Relaxed surfaces of RuTi8Ge15O48 (P1)

Miller indices refer to the conventional cell with roughly a = 10.0 Å, b = 8.9 Å, c = 11.1 Å, alpha = 89.5°, beta = 109.9°, gamma = 89.6°. A slab's termination, or an adsorbate's site, needn't be the most stable one. Unless it was free, the lattice is the bulk crystal's, which may come from another functional.

A (100) slab (30 Ge, 96 O, 2 Ru and 16 Ti atoms), relaxed in r2SCAN with the first 84 atoms held:
144
Lattice="8.8991 0 0 -0.0966 11.0895 0 0 0 33.3578" pbc="T T F"
O 0.602 6.598 11.847
O 0.653 1.087 11.879
O 8.301 3.855 11.929
O 8.301 9.359 11.96
O 4.777 2.212 12.143
O 2.116 3.32 12.079
O 4.314 4.976 12.111
O 4.755 7.779 12.143
O 2.07 8.808 12.142
O 4.19 10.544 12.128
O 6.925 0.503 12.289
O 6.899 6.085 12.297
Ge 3.727 3.468 12.735
Ge 3.691 9.009 12.75
Ge 5.28 0.694 12.813
Ge 5.245 6.263 12.811
Ge 0.85 1.061 13.631
Ge 0.84 6.599 13.591
Ge 8.223 3.846 13.695
Ge 8.172 9.349 13.72
O 2.516 1.224 14.104
O 2.503 6.745 14.098
O 8.78 2.33 14.319
O 0.365 5.09 14.3
O 8.799 7.854 14.341
O 0.252 10.649 14.327
O 6.63 4.053 14.397
O 6.555 9.49 14.369
O 3.88 3.479 14.503
O 3.841 8.989 14.524
O 5.117 0.633 14.565
O 5.071 6.214 14.571
Ti 5.296 4.481 15.527
Ti 3.493 7.282 15.539
Ti 3.549 1.657 15.555
Ti 5.314 10.033 15.58
O 5.071 2.687 16.406
O 3.818 5.573 16.548
O 3.85 0.009 16.565
O 4.942 8.332 16.62
O 2.19 7.696 16.738
O 2.34 2.241 16.77
O 0.009 9.371 16.809
O 8.659 1.089 16.862
O 0.107 3.863 16.87
O 8.39 6.61 16.879
O 6.36 10.553 16.997
O 6.309 4.754 17.197
Ge 0.586 7.858 17.424
Ge 0.752 2.371 17.486
Ge 8.017 10.679 17.529
Ge 8.002 5.08 17.601
Ru 5.387 3.012 18.203
Ge 3.763 0.087 18.347
Ge 3.589 5.588 18.297
Ge 5.131 8.359 18.384
O 1.932 5.693 18.812
O 2.075 0.125 18.857
O 4.014 3.99 18.918
O 4.617 1.403 19.025
O 4.524 6.854 19.017
O 6.755 8.451 19.026
O 4.165 9.645 19.012
O 6.981 2.777 19.057
O 0.531 7.88 19.198
O 0.691 2.348 19.252
O 8.272 5.119 19.337
O 8.257 10.654 19.278
Ti 1.03 0.615 20.244
Ti 0.913 6.195 20.248
Ti 8.127 3.359 20.345
Ti 7.993 8.948 20.271
O 0.664 9.978 21.235
O 8.46 1.649 21.349
O 0.716 4.467 21.267
O 8.364 7.235 21.317
O 4.914 0.069 21.531
O 2.229 1.099 21.53
O 4.349 2.834 21.517
O 4.839 5.592 21.531
O 2.179 6.7 21.468
O 4.377 8.356 21.499
O 6.988 3.882 21.677
O 6.962 9.465 21.685
O 0.62 0.106 7.306
O 6.786 0.535 7.342
O 8.465 2.822 7.262
O 2.257 3.568 7.331
O 0.417 5.653 7.252
O 8.505 8.418 7.27
O 6.621 6.245 7.411
O 2.363 9.052 7.447
Ge 0.657 4.054 7.896
Ge 8.197 6.831 7.932
Ge 0.751 9.583 7.943
O 4.115 1.198 8.018
Ge 8.316 1.221 7.962
O 4.842 3.863 8.266
O 4.07 6.585 8.275
Ge 3.437 2.834 8.393
Ru 5.27 11.036 8.378
Ge 5.435 5.511 8.484
Ge 3.428 8.194 8.576
O 4.652 9.36 9.059
O 8.591 1.443 9.698
O 2.434 2.38 9.737
O 0.381 4.189 9.651
O 8.412 6.97 9.686
O 0.41 9.735 9.685
O 2.248 7.754 9.777
O 6.559 10.764 9.762
O 6.418 5.206 9.9
Ti 0.983 2.711 10.81
Ti 7.898 5.493 10.901
Ti 0.91 8.251 10.864
Ti 7.887 11.02 10.899
Ge 3.84 1.298 22.081
Ge 3.783 6.847 22.074
Ge 5.354 4.075 22.164
Ge 5.32 9.638 22.156
Ge 0.874 9.962 23.035
Ge 8.23 1.633 23.131
Ge 0.912 4.43 23.071
Ge 8.156 7.201 23.108
O 0.003 0.145 23.731
O 0.312 2.94 23.735
O 8.817 5.707 23.711
O 0.269 8.478 23.714
O 2.473 10.062 23.732
O 3.855 1.3 23.831
O 2.507 4.543 23.769
O 3.78 6.87 23.818
O 6.578 7.289 23.85
O 6.65 1.73 23.873
O 5.295 4.059 23.904
O 5.248 9.612 23.896
Ti 5.062 7.57 24.934
Ti 3.892 10.327 24.935
Ti 5.131 2.011 24.951
Ti 3.947 4.77 24.956
O 4.907 0.535 25.937
O 4.133 3.29 25.929
O 4.851 6.089 25.925
O 4.07 8.844 25.912

A (100) slab (30 Ge, 96 O, 2 Ru and 16 Ti atoms), relaxed in r2SCAN with the first 84 atoms held:
144
Lattice="8.8991 0 0 -0.0966 11.0895 0 0 0 33.3352" pbc="T T F"
O 2.516 1.224 11.644
O 2.503 6.745 11.638
O 0.365 5.09 11.84
O 8.78 2.33 11.86
O 6.63 4.053 11.938
O 8.799 7.854 11.881
O 6.555 9.49 11.909
O 0.252 10.649 11.867
O 3.88 3.479 12.043
O 5.117 0.633 12.105
O 5.071 6.214 12.111
O 3.841 8.989 12.064
Ti 3.549 1.657 13.095
Ti 5.296 4.481 13.067
Ti 3.493 7.282 13.079
Ti 5.314 10.033 13.12
O 5.071 2.687 13.946
O 3.85 0.009 14.105
O 3.818 5.573 14.088
O 4.942 8.332 14.16
O 2.34 2.241 14.31
O 2.19 7.696 14.278
O 0.009 9.371 14.349
O 8.659 1.089 14.402
O 0.107 3.863 14.411
O 8.39 6.61 14.419
O 6.36 10.553 14.537
O 6.309 4.754 14.737
Ge 0.752 2.371 15.026
Ge 0.586 7.858 14.965
Ge 8.002 5.08 15.141
Ge 8.017 10.679 15.07
Ru 5.387 3.012 15.743
Ge 3.589 5.588 15.837
Ge 3.763 0.087 15.887
Ge 5.131 8.359 15.924
O 2.075 0.125 16.397
O 1.932 5.693 16.352
O 4.014 3.99 16.458
O 4.617 1.403 16.565
O 6.981 2.777 16.597
O 4.524 6.854 16.557
O 6.755 8.451 16.566
O 4.165 9.645 16.552
O 0.531 7.88 16.738
O 0.691 2.348 16.792
O 8.257 10.654 16.818
O 8.272 5.119 16.877
Ti 1.03 0.615 17.784
Ti 0.913 6.195 17.789
Ti 7.993 8.948 17.811
Ti 8.127 3.359 17.885
O 0.716 4.467 18.807
O 0.664 9.978 18.775
O 8.46 1.649 18.889
O 8.364 7.235 18.857
O 2.179 6.7 19.008
O 4.377 8.356 19.039
O 4.914 0.069 19.071
O 2.229 1.099 19.07
O 4.349 2.834 19.057
O 4.839 5.592 19.071
O 6.988 3.882 19.217
O 6.962 9.465 19.225
Ge 3.85 1.3 19.678
Ge 5.343 4.074 19.742
Ge 3.79 6.847 19.664
Ge 5.307 9.643 19.739
Ge 0.903 9.978 20.519
Ge 8.331 1.639 20.648
Ge 0.913 4.441 20.559
Ge 8.286 7.226 20.624
O 2.579 4.604 21.033
O 2.566 10.125 21.026
O 8.843 5.709 21.248
O 0.428 8.47 21.228
O 0.059 0.145 21.27
O 6.714 1.78 21.298
O 0.411 2.94 21.255
O 6.692 7.433 21.326
O 3.942 6.859 21.432
O 4 1.279 21.453
O 5.18 4.013 21.493
O 5.133 9.594 21.499
O 8.492 1.827 7.449
O 0.312 4.588 7.435
O 8.436 7.378 7.451
O 0.279 10.133 7.456
Ti 8.33 0.342 8.43
Ti 0.557 3.117 8.425
Ti 8.278 5.889 8.42
Ti 0.513 8.657 8.441
O 0.759 1.076 9.479
O 2.079 3.392 9.504
O 8.167 3.827 9.548
O 0.733 6.608 9.453
O 2.019 8.919 9.549
O 6.884 0.583 9.595
O 4.317 4.964 9.634
O 6.857 6.157 9.616
O 8.131 9.346 9.57
O 4.23 10.506 9.642
O 4.686 2.199 9.667
O 4.633 7.747 9.65
Ge 5.294 0.699 10.308
Ge 3.656 3.476 10.255
Ge 5.258 6.264 10.309
Ge 3.607 9.011 10.274
Ge 0.862 1.065 11.218
Ge 0.856 6.601 11.188
Ge 8.213 3.845 11.292
Ge 8.161 9.352 11.317
Ti 3.536 10.73 22.448
Ti 3.594 5.095 22.488
Ti 5.411 7.924 22.508
Ti 5.57 2.408 22.56
O 2.077 5.332 23.419
O 2.051 11.05 23.41
O 4.927 6.304 23.541
O 6.973 2.792 23.615
O 4.993 0.95 23.727
O 4.152 3.682 23.712
O 4.049 9.256 23.666
O 6.6 8.188 23.982
Ge 1.058 10.795 24.824
Ge 1.121 5.18 24.879
O 0.617 6.888 24.882
O 8.639 9.626 24.876
O 0.51 1.331 25.011
Ge 8.057 2.462 24.953
Ge 8.117 7.951 24.957
O 8.653 4.107 25.124
Ru 5.465 6.797 25.286
Ge 3.836 9.488 25.421
Ge 5.292 1.16 25.482
Ge 3.921 3.939 25.491
O 2.253 10.099 25.92
O 6.882 1.705 26.025
O 2.31 4.507 25.967
O 4.123 2.303 26.117
O 7.135 6.897 26.06
O 4.146 7.864 26.067
O 4.987 10.627 26.104
O 5.023 5.087 26.166

A (1-10) slab (30 Ge, 96 O, 2 Ru and 16 Ti atoms), relaxed in r2SCAN with the first 48 atoms held:
144
Lattice="11.0899 0 0 3.3017 12.999 0 0 0 27.2542" pbc="T T F"
O 5.318 10.758 11.33
O 10.957 10.795 11.302
O 3.822 4.116 11.485
O 9.382 4.091 11.551
Ge 9.457 10.824 12.188
Ge 2.326 4.263 12.338
Ge 7.878 4.265 12.393
O 3.403 0.075 12.469
O 8.93 0.076 12.492
O 5.105 6.421 12.5
O 10.609 6.477 12.487
Ru 3.716 10.81 12.464
O 9.379 9.237 12.918
Ti 1.753 1.003 12.96
Ti 7.218 1.019 12.966
Ti 3.392 7.366 12.964
Ti 8.893 7.478 12.954
O 3.965 9.093 13.023
O 7.746 2.748 13.245
O 2.178 2.768 13.215
O 9.482 12.229 13.272
O 2.298 5.664 13.408
O 7.877 5.69 13.427
O 4.038 12.328 13.477
O 7.189 8.003 13.842
O 12.724 7.983 13.777
O 13.072 10.889 13.837
O 5.514 1.501 13.93
O 11.024 1.522 13.938
O 7.274 10.963 14.048
O 5.679 4.447 14.298
O 11.168 4.494 14.34
Ti 6.153 6.209 14.318
Ti 11.662 6.253 14.266
Ti 7.784 12.713 14.27
Ti 13.336 12.796 14.259
O 9.973 7.265 14.727
O 2.791 0.639 14.771
O 8.299 0.634 14.768
O 4.416 7.15 14.77
Ge 12.76 9.424 14.782
Ge 7.162 9.431 14.878
Ge 5.492 2.887 15.049
Ge 11.034 2.905 15.05
O 11.234 9.668 15.572
O 5.667 9.527 15.743
O 3.962 2.981 15.849
O 9.531 2.941 15.916
O 3.417 1.02 7.32
O 8.946 1.039 7.279
O 5.09 7.506 7.379
O 10.641 7.521 7.382
O 4.015 4.125 7.508
O 9.561 4.143 7.496
O 5.653 10.628 7.642
O 11.195 10.642 7.672
Ti 4.284 5.928 8.039
Ti 9.808 5.947 8.032
Ti 11.414 12.506 8.02
Ti 5.892 12.476 8.067
Ge 3.642 2.539 8.22
Ge 9.194 2.552 8.198
Ge 5.293 9.024 8.312
Ge 10.849 9.023 8.329
O 0.993 0.173 8.52
O 6.524 0.195 8.496
O 2.677 6.578 8.508
O 8.208 6.619 8.483
O 2.13 2.76 9.095
O 7.674 2.779 9.059
O 3.757 9.181 9.156
O 9.334 9.176 9.212
O 4.899 2.343 9.441
O 10.442 2.33 9.418
O 6.546 8.732 9.51
O 12.107 8.723 9.523
Ge 0.913 1.596 9.567
Ge 6.462 1.622 9.551
O 5.084 5.9 9.632
O 10.567 5.915 9.641
Ge 2.574 7.972 9.59
Ge 8.102 7.993 9.597
O 6.69 12.605 9.638
O 12.208 12.7 9.6
O 13.819 11.18 10.981
O 8.144 10.942 11.089
O 1.159 1.088 11.246
O 6.734 1.098 11.22
O 6.602 4.303 11.225
O 12.125 4.353 11.194
Ge 5.134 5.216 11.222
Ge 10.64 5.238 11.233
O 8.337 7.345 11.22
O 2.836 7.361 11.22
Ge 6.644 11.815 11.203
Ge 12.238 11.934 11.151
O 6.685 6.337 16.045
O 12.217 6.419 16.011
Ge 4.375 8.404 16.007
Ge 9.974 8.532 15.952
O 2.9 9.318 16
O 8.479 9.398 16.008
O 8.341 12.644 16.007
O 13.776 12.581 16.001
Ge 2.704 1.821 16.063
Ge 8.228 1.82 16.069
O 1.219 2.691 16.195
O 6.745 2.69 16.219
O 2.793 1.09 17.633
O 8.298 1.07 17.634
O 2.963 5.066 17.642
Ge 12.425 5.772 17.622
O 4.436 7.771 17.618
O 10.084 7.874 17.557
O 8.451 4.974 17.74
Ge 6.899 5.747 17.698
Ge 8.574 12.085 17.663
Ge 14.087 12.078 17.671
O 10.131 11.344 17.814
O 4.574 11.383 17.778
O 11.244 4.549 18.037
O 5.693 4.558 18.144
O 7.334 10.939 18.119
O 12.895 10.911 18.186
O 5.189 0.484 18.749
O 10.715 0.525 18.693
O 6.884 7.175 18.742
O 12.377 7.1 18.786
Ge 9.717 4.694 18.919
Ge 5.826 11.157 18.999
Ge 11.377 11.158 19.045
Ru 4.029 4.688 19.099
Ti 3.586 1.15 19.224
Ti 9.135 1.221 19.189
Ti 5.263 7.816 19.203
Ti 10.764 7.792 19.195
O 9.394 3.074 19.582
O 3.757 2.957 19.758
O 9.926 6.217 19.835
O 5.469 9.607 19.756
O 11.01 9.578 19.771
O 11.621 12.68 19.941
O 4.459 6.319 19.968
O 6.045 12.639 19.955

A (110) slab (30 Ge, 96 O, 2 Ru and 16 Ti atoms), relaxed in r2SCAN with the first 51 atoms held:
144
Lattice="11.0899 0 0 3.4567 12.8723 0 0 0 27.2456" pbc="T T F"
O 5.098 2.522 11.266
O 10.607 2.511 11.344
O 4.043 12.397 11.355
O 12.298 9.144 11.505
O 6.732 9.162 11.524
Ge 6.617 2.458 12.097
Ge 1.015 2.495 12.226
Ge 2.731 8.99 12.321
Ge 8.252 9.001 12.329
O 9.345 0.217 12.504
O 3.81 0.283 12.487
O 5.514 6.807 12.494
O 11.024 6.816 12.473
O 6.793 4.055 12.797
O 1.159 4.103 12.893
Ti 1.753 5.812 12.94
Ti 7.218 5.819 12.924
Ti 8.97 12.241 12.964
Ti 3.47 12.244 13.077
O 2.937 10.497 13.16
O 8.444 10.507 13.183
O 6.594 1.127 13.271
O 1.037 1.164 13.389
O 2.791 7.601 13.4
O 8.299 7.598 13.405
O 3.403 5.272 13.84
O 8.93 5.295 13.841
O 10.686 11.721 13.939
O 8.793 2.354 14.014
O 5.183 11.731 13.995
O 3.272 2.386 14.114
Ti 10.034 7.045 14.213
Ti 8.282 0.613 14.257
Ti 2.773 0.663 14.304
Ti 4.482 7.051 14.297
O 5.037 8.78 14.371
O 10.474 8.778 14.41
O 11.826 6.239 14.639
O 6.181 6.028 14.726
O 7.954 12.618 14.775
O 13.465 12.597 14.799
Ge 8.913 3.862 14.87
Ge 3.325 3.913 14.997
Ge 5.192 10.359 15.105
Ge 10.695 10.379 15.09
O 10.514 3.691 15.595
O 4.861 3.759 15.805
O 12.216 10.296 15.914
O 7.789 0.592 16.018
O 3.972 6.736 16.033
O 6.692 10.326 15.978
O 12.69 12.241 7.229
O 5.456 5.809 7.327
O 10.964 5.768 7.336
O 7.189 12.253 7.258
O 12.07 9.135 7.417
O 6.524 9.167 7.488
O 4.868 2.724 7.609
O 10.344 2.679 7.697
Ti 10.207 0.815 7.948
Ti 4.568 0.883 8.011
Ti 11.809 7.336 7.974
Ti 6.293 7.379 7.997
O 0.827 0.233 8.077
Ge 12.408 10.719 8.132
Ge 6.825 10.779 8.221
Ge 5.239 4.323 8.284
Ge 10.755 4.301 8.326
O 2.32 6.67 8.412
O 7.911 6.71 8.422
O 6.153 0.185 8.492
O 2.909 10.542 8.943
O 8.346 10.52 9.105
O 1.192 4.135 9.184
O 6.742 4.175 9.203
O 11.176 10.891 9.367
O 5.532 10.956 9.374
O 3.977 4.586 9.479
O 9.52 4.605 9.532
Ge 9.614 11.629 9.541
Ru 3.902 11.982 9.547
O 3.748 0.71 9.588
Ge 2.424 5.326 9.564
Ge 7.97 5.37 9.57
O 5.563 7.324 9.623
O 11.07 7.368 9.593
O 9.709 0.422 9.694
O 7.858 2.137 10.915
O 2.305 2.357 11.09
O 3.975 8.879 11.13
Ge 9.365 1.329 11.167
Ge 3.76 1.434 11.162
O 2.223 6.006 11.172
O 7.771 6.034 11.191
Ge 5.471 8.018 11.204
Ge 11.012 8.027 11.193
O 9.536 8.929 11.169
O 9.462 12.175 11.213
O 7.632 3.893 16.021
Ge 6.175 4.841 16.028
O 2.271 0.685 16.06
O 1.989 3.956 16.065
Ru 11.508 5.141 16.093
O 9.776 6.617 16.114
Ge 13.513 11.419 16.105
Ge 7.983 11.468 16.095
O 3.878 10.501 16.211
O 9.443 10.562 16.252
O 6.232 5.513 17.624
Ge 3.801 7.462 17.641
O 7.843 8.152 17.644
O 7.948 12.242 17.642
Ge 7.566 1.19 17.674
Ge 2.027 1.259 17.709
Ge 9.407 7.417 17.671
O 13.474 12.143 17.675
O 6.012 1.933 17.804
O 11.884 5.509 17.847
O 2.263 8.238 17.787
O 11.533 1.927 17.858
O 5.081 8.625 17.924
O 10.604 8.636 18.047
O 8.801 2.338 18.155
O 3.251 2.403 18.213
O 3.889 6.152 18.824
Ge 6.586 8.505 18.84
O 5.563 12.7 18.772
O 11.07 12.657 18.757
O 9.447 6.117 18.865
Ge 4.782 2.141 19.048
Ge 12.095 8.519 18.988
Ge 10.29 2.12 19.084
Ti 5.501 5.494 19.247
Ti 7.15 11.999 19.209
Ti 12.655 11.975 19.245
Ti 11.039 5.486 19.414
O 6.941 10.118 19.49
O 12.427 10.133 19.642
O 5.216 3.702 19.777
O 10.683 3.665 19.854
O 6.36 7.066 19.867
O 4.54 0.639 19.977
O 10.027 0.617 20.006
O 11.862 7.087 20.02
